Relaxed surfaces of MnNiO3 (C2/m)

Miller indices refer to the conventional cell with roughly a = 5.0 Å, b = 8.7 Å, c = 4.9 Å, beta = 109.8°. A slab's termination, or an adsorbate's site, needn't be the most stable one. Unless it was free, the lattice is the bulk crystal's, which may come from another functional.

A (001) slab with OH added as an adsorbate (1 H, 8 Mn, 8 Ni and 25 O atoms, net moment 25 μB), relaxed in r2SCAN with the first 21 atoms held:
42
Lattice="5.0597 0 0 0 8.481 0 0 0 23.7533" pbc="T T F"
Ni 0.915 0 6.195
O 4.353 0 7.221
O 1.582 1.431 7.226
O 1.827 4.241 7.221
O 1.582 7.05 7.226
O 4.148 2.732 7.282
O 4.148 5.749 7.282
Ni 0.008 4.241 8.133
Mn 2.544 2.839 8.196
Mn 2.544 5.642 8.196
Ni 2.503 0 8.338
Mn 5.026 1.469 8.325
Mn 5.026 7.012 8.325
O 0.928 2.822 9.24
O 0.928 5.659 9.24
O 0.68 0 9.338
O 3.455 1.424 9.302
O 3.185 4.241 9.266
O 3.455 7.057 9.302
Ni 1.591 4.241 10.582
Ni 4.176 0 10.671
O 0.038 4.243 11.908
O 2.586 0.004 11.967
O 4.89 1.34 12.042
O 2.308 2.808 11.98
O 2.303 5.675 11.982
O 4.888 7.137 12.047
Mn 0.716 2.803 12.967
Ni 3.25 4.242 12.958
Mn 0.715 5.679 12.972
Ni 0.703 0 13.052
Mn 3.224 1.408 13.066
Mn 3.221 7.078 13.065
O 1.559 1.409 13.937
O 1.558 7.075 13.939
O 3.949 0.002 14.027
O 4.166 2.806 13.985
O 1.348 4.235 14.026
O 4.153 5.679 13.987
Ni 4.825 4.25 15.322
O 4.437 4.667 16.974
H 3.92 5.447 17.191

A (001) slab with OH added as an adsorbate (1 H, 8 Mn, 8 Ni and 25 O atoms, net moment 25 μB), relaxed in r2SCAN with the first 21 atoms held:
42
Lattice="5.0597 0 0 0 8.481 0 0 0 23.7533" pbc="T T F"
Ni 0.915 0 6.195
O 4.353 0 7.221
O 1.582 1.431 7.226
O 1.827 4.241 7.221
O 1.582 7.05 7.226
O 4.148 2.732 7.282
O 4.148 5.749 7.282
Ni 0.008 4.241 8.133
Mn 2.544 2.839 8.196
Mn 2.544 5.642 8.196
Ni 2.503 0 8.338
Mn 5.026 1.469 8.325
Mn 5.026 7.012 8.325
O 0.928 2.822 9.24
O 0.928 5.659 9.24
O 0.68 0 9.338
O 3.455 1.424 9.302
O 3.185 4.241 9.266
O 3.455 7.057 9.302
Ni 1.591 4.241 10.582
Ni 4.176 0 10.671
O 0.045 4.241 11.905
O 2.588 0.001 11.972
O 4.887 1.342 12.048
O 2.301 2.8 11.975
O 2.301 5.681 11.975
O 4.888 7.139 12.048
Ni 3.246 4.241 12.937
Mn 0.717 2.802 12.97
Mn 0.717 5.68 12.97
Ni 0.701 0 13.058
Mn 3.222 1.406 13.07
Mn 3.221 7.075 13.07
O 1.559 1.409 13.94
O 1.558 7.072 13.94
O 3.947 0 14.032
O 4.155 2.821 13.977
O 1.371 4.24 14.021
O 4.154 5.661 13.977
Ni 4.835 4.24 15.328
O 0.126 4.258 17.041
H 1.005 4.278 17.426

A (001) slab (8 Mn, 8 Ni and 24 O atoms, net moment 24 μB), relaxed in r2SCAN with the first 21 atoms held:
40
Lattice="5.0597 0 0 0 8.481 0 0 0 23.7533" pbc="T T F"
Ni 0.915 0 6.195
O 4.353 0 7.221
O 1.582 1.431 7.226
O 1.827 4.241 7.221
O 1.582 7.05 7.226
O 4.148 2.732 7.282
O 4.148 5.749 7.282
Ni 0.008 4.241 8.133
Mn 2.544 2.839 8.196
Mn 2.544 5.642 8.196
Ni 2.503 0 8.338
Mn 5.026 1.469 8.325
Mn 5.026 7.012 8.325
O 0.928 2.822 9.24
O 0.928 5.659 9.24
O 0.68 0 9.338
O 3.455 1.424 9.302
O 3.185 4.241 9.266
O 3.455 7.057 9.302
Ni 1.591 4.241 10.582
Ni 4.176 0 10.671
O 0.026 4.24 11.915
O 2.581 0 11.988
O 4.838 1.418 12.014
O 2.311 2.815 11.952
O 2.311 5.665 11.952
O 4.838 7.063 12.014
Mn 0.739 2.77 12.927
Ni 3.264 4.24 12.914
Mn 0.739 5.71 12.927
Ni 0.699 0 13.123
Mn 3.222 1.402 13.057
Mn 3.222 7.079 13.058
O 3.939 0 14.033
O 1.618 1.508 13.972
O 4.184 2.81 14.028
O 1.411 4.24 14.033
O 4.184 5.67 14.027
O 1.618 6.972 13.972
Ni 4.849 4.24 15.061

A (001) slab (8 Mn, 8 Ni and 24 O atoms, net moment 24 μB), relaxed in HSE06+D4 with the first 21 atoms held:
40
Lattice="5.0597 0 0 0 8.481 0 0 0 23.7533" pbc="T T F"
Ni 0.915 0 6.195
O 4.353 0 7.221
O 1.582 1.431 7.226
O 1.827 4.241 7.221
O 1.582 7.05 7.226
O 4.148 2.732 7.282
O 4.148 5.749 7.282
Ni 0.008 4.241 8.133
Mn 2.544 2.839 8.196
Mn 2.544 5.642 8.196
Ni 2.503 0 8.338
Mn 5.026 1.469 8.325
Mn 5.026 7.012 8.325
O 0.928 2.822 9.24
O 0.928 5.659 9.24
O 0.68 0 9.338
O 3.455 1.424 9.302
O 3.185 4.241 9.266
O 3.455 7.057 9.302
Ni 1.591 4.241 10.582
Ni 4.176 0 10.671
O 0.044 4.241 11.916
O 2.588 0 12.006
O 4.828 1.43 12.029
O 2.3 2.794 11.957
O 2.3 5.687 11.957
O 4.828 7.051 12.029
Mn 0.74 2.772 12.925
Ni 3.269 4.241 12.881
Mn 0.74 5.709 12.925
Ni 0.692 0 13.133
Mn 3.217 1.401 13.056
Mn 3.217 7.08 13.056
O 3.909 0 14.03
O 1.622 1.528 13.966
O 4.192 2.807 14.015
O 1.394 4.241 14.021
O 4.192 5.674 14.015
O 1.622 6.953 13.966
Ni 4.843 4.241 15.051

A (001) slab with OH added as an adsorbate (1 H, 8 Mn, 8 Ni and 25 O atoms, net moment 25 μB), relaxed in HSE06+D4 with the first 21 atoms held:
42
Lattice="5.0597 0 0 0 8.481 0 0 0 23.7533" pbc="T T F"
Ni 0.915 0 6.195
O 4.353 0 7.221
O 1.582 1.431 7.226
O 1.827 4.241 7.221
O 1.582 7.05 7.226
O 4.148 2.732 7.282
O 4.148 5.749 7.282
Ni 0.008 4.241 8.133
Mn 2.544 2.839 8.196
Mn 2.544 5.642 8.196
Ni 2.503 0 8.338
Mn 5.026 1.469 8.325
Mn 5.026 7.012 8.325
O 0.928 2.822 9.24
O 0.928 5.659 9.24
O 0.68 0 9.338
O 3.455 1.424 9.302
O 3.185 4.241 9.266
O 3.455 7.057 9.302
Ni 1.591 4.241 10.582
Ni 4.176 0 10.671
O 0.049 4.242 11.912
O 2.585 0.004 11.976
O 2.297 2.791 11.986
O 2.29 5.691 11.989
O 4.884 1.338 12.058
O 4.884 7.14 12.061
Ni 3.246 4.242 12.948
Mn 0.711 2.803 12.962
Mn 0.707 5.678 12.97
Ni 0.694 0 13.051
Mn 3.218 1.403 13.057
Mn 3.215 7.08 13.056
O 1.555 1.408 13.915
O 1.554 7.075 13.917
O 3.926 0.001 14.015
O 4.168 2.795 13.963
O 1.324 4.233 14.008
O 4.153 5.693 13.962
Ni 4.805 4.243 15.35
O 4.372 4.641 16.994
H 3.813 5.388 17.205
